Relaxed structures from a DFT study of the aqueous half-reaction [NiCl2(H2O)4]⁺ + e⁻ ⇌ [NiCl2(H2O)4]

They can include metastable forms and fragments. Learned potentials proposed many of the starting structures.

A dissolved species (2 Cl, 8 H, 1 Ni and 4 O atoms, charge +1, doublet), relaxed in B3LYP-D4 in a continuum of water:
15
pbc="F F F"
Ni 0.371 -0.006 0.035
Cl 2.33 -0.905 -1.026
Cl 2.331 0.298 1.379
O -1.088 0.848 1.226
O 0.573 1.873 -0.85
O -1.033 -0.406 -1.43
O -0.094 -1.803 0.99
H -0.964 1.799 1.381
H -1.164 0.445 2.107
H 0.376 1.858 -1.802
H 1.443 2.298 -0.774
H -1.034 -1.317 -1.767
H -1.943 -0.241 -1.132
H 0.644 -2.41 1.162
H -0.749 -2.329 0.501

A dissolved species (2 Cl, 8 H, 1 Ni and 4 O atoms, charge +1, doublet), relaxed in B3LYP-D4 in a continuum of water:
15
pbc="F F F"
Ni -0.333 0.001 0.138
Cl -1.866 0.636 1.867
Cl -2.407 -1.205 -0.017
O 0.571 -1.431 1.357
O 0.64 -0.784 -1.512
O 1.3 1.2 0.552
O -0.977 1.545 -1.109
H 0.016 -1.826 2.049
H 0.936 -2.182 0.859
H 1.595 -0.6 -1.507
H 0.565 -1.747 -1.62
H 1.687 1.054 1.431
H 1.111 2.152 0.502
H -1.868 1.894 -0.942
H -0.971 1.293 -2.048

A dissolved species (2 Cl, 8 H, 1 Ni and 4 O atoms, charge +1, doublet), relaxed in B3LYP-D4 in a continuum of water:
15
pbc="F F F"
Ni -0.174 -0.29 -0.131
Cl -0.395 -2.665 -0.38
Cl -2.319 -0.902 -1.026
O 1.734 -0.115 0.646
O -0.831 -0.378 1.847
O 0.709 -0.094 -2.012
O -0.365 1.772 -0.129
H 2.434 -0.386 0.029
H 1.883 -0.631 1.456
H -1.158 0.476 2.177
H -1.542 -1.013 2.036
H 0.438 0.719 -2.469
H 0.544 -0.812 -2.645
H 0.276 2.209 0.458
H -1.234 2.113 0.141

A dissolved species (2 Cl, 6 H, 1 Ni and 3 O atoms, charge +1, quartet), relaxed in B3LYP-D4 in a continuum of water:
12
pbc="F F F"
Ni 0.59 -0.171 0.353
Cl 2.917 0.387 0.459
Cl 1.969 -2.105 0.522
O 0.276 -0.087 -1.643
O -0.133 1.658 0.824
O -1.146 -1.021 0.953
H -1.344 -1.908 0.604
H 0.283 2.424 0.394
H -0.474 0.483 -1.889
H -1.092 1.777 0.707
H -1.945 -0.491 0.788
H 0.101 -0.943 -2.071

A dissolved species (2 Cl, 6 H, 1 Ni and 3 O atoms, charge +1, quartet), relaxed in B3LYP-D4 in a continuum of water:
12
pbc="F F F"
Ni -0.104 -0.024 -0.598
Cl 0.98 0.507 -2.658
Cl -1.588 1.022 -2.144
O -1.503 -0.86 0.595
O 0.508 1.518 0.554
O 1.277 -1.273 0.216
H -1.168 -1.18 1.45
H 0.261 1.426 1.49
H 2.204 -1.007 0.092
H 1.227 -2.197 -0.085
H 0.202 2.403 0.289
H -2.297 -0.336 0.798

A dissolved species with 12 outer waters (2 Cl, 32 H, 1 Ni and 16 O atoms, charge +1, doublet), relaxed in B3LYP-D4 in a continuum of water:
51
pbc="F F F"
Ni -1.904 -0.374 -0.141
Cl -2.804 0.626 1.652
Cl -3.832 -1.444 -0.499
O -1.172 -2.012 1.057
O -1.198 -1.231 -1.747
O -0.159 0.396 0.154
O -2.428 1.239 -1.41
H -1.138 -1.814 2.029
H -1.749 -2.787 0.964
H -0.22 -1.025 -1.878
H -1.219 -2.228 -1.683
H 0.195 0.358 1.094
H 0.021 1.321 -0.178
H -2.249 2.161 -1.085
H -1.933 1.157 -2.241
O 0.937 0.309 2.543
H 0.313 -0.215 3.092
H 1.706 -0.292 2.365
O -0.938 -1.399 3.693
H -1.732 -1.021 4.102
H -0.647 -2.105 4.293
O 1.387 -0.997 -2.166
H 1.796 -0.095 -2.179
H 1.615 -1.431 -3.022
O 1.337 -2.704 0.012
H 0.492 -2.429 0.431
H 1.439 -2.086 -0.75
O -1.634 3.633 2.091
H -1.987 2.724 2.11
H -0.662 3.507 2.192
O 2.938 -1.381 1.82
H 2.429 -1.939 1.179
H 3.255 -1.996 2.499
O 1.077 3.024 2.179
H 1.753 3.469 2.712
H 1.106 2.069 2.431
O 0.665 2.826 -0.54
H 0.924 3.048 0.384
H -0.158 3.334 -0.718
O 2.466 1.507 -2.127
H 2.523 1.917 -3.004
H 1.827 2.063 -1.622
O -0.903 -3.88 -1.504
H -0.731 -4.34 -2.34
H -0.029 -3.798 -1.072
O 1.968 -2.272 -4.54
H 2.266 -3.184 -4.394
H 1.182 -2.362 -5.101
O -1.901 3.77 -0.595
H -2.402 4.526 -0.937
H -1.885 3.854 0.396
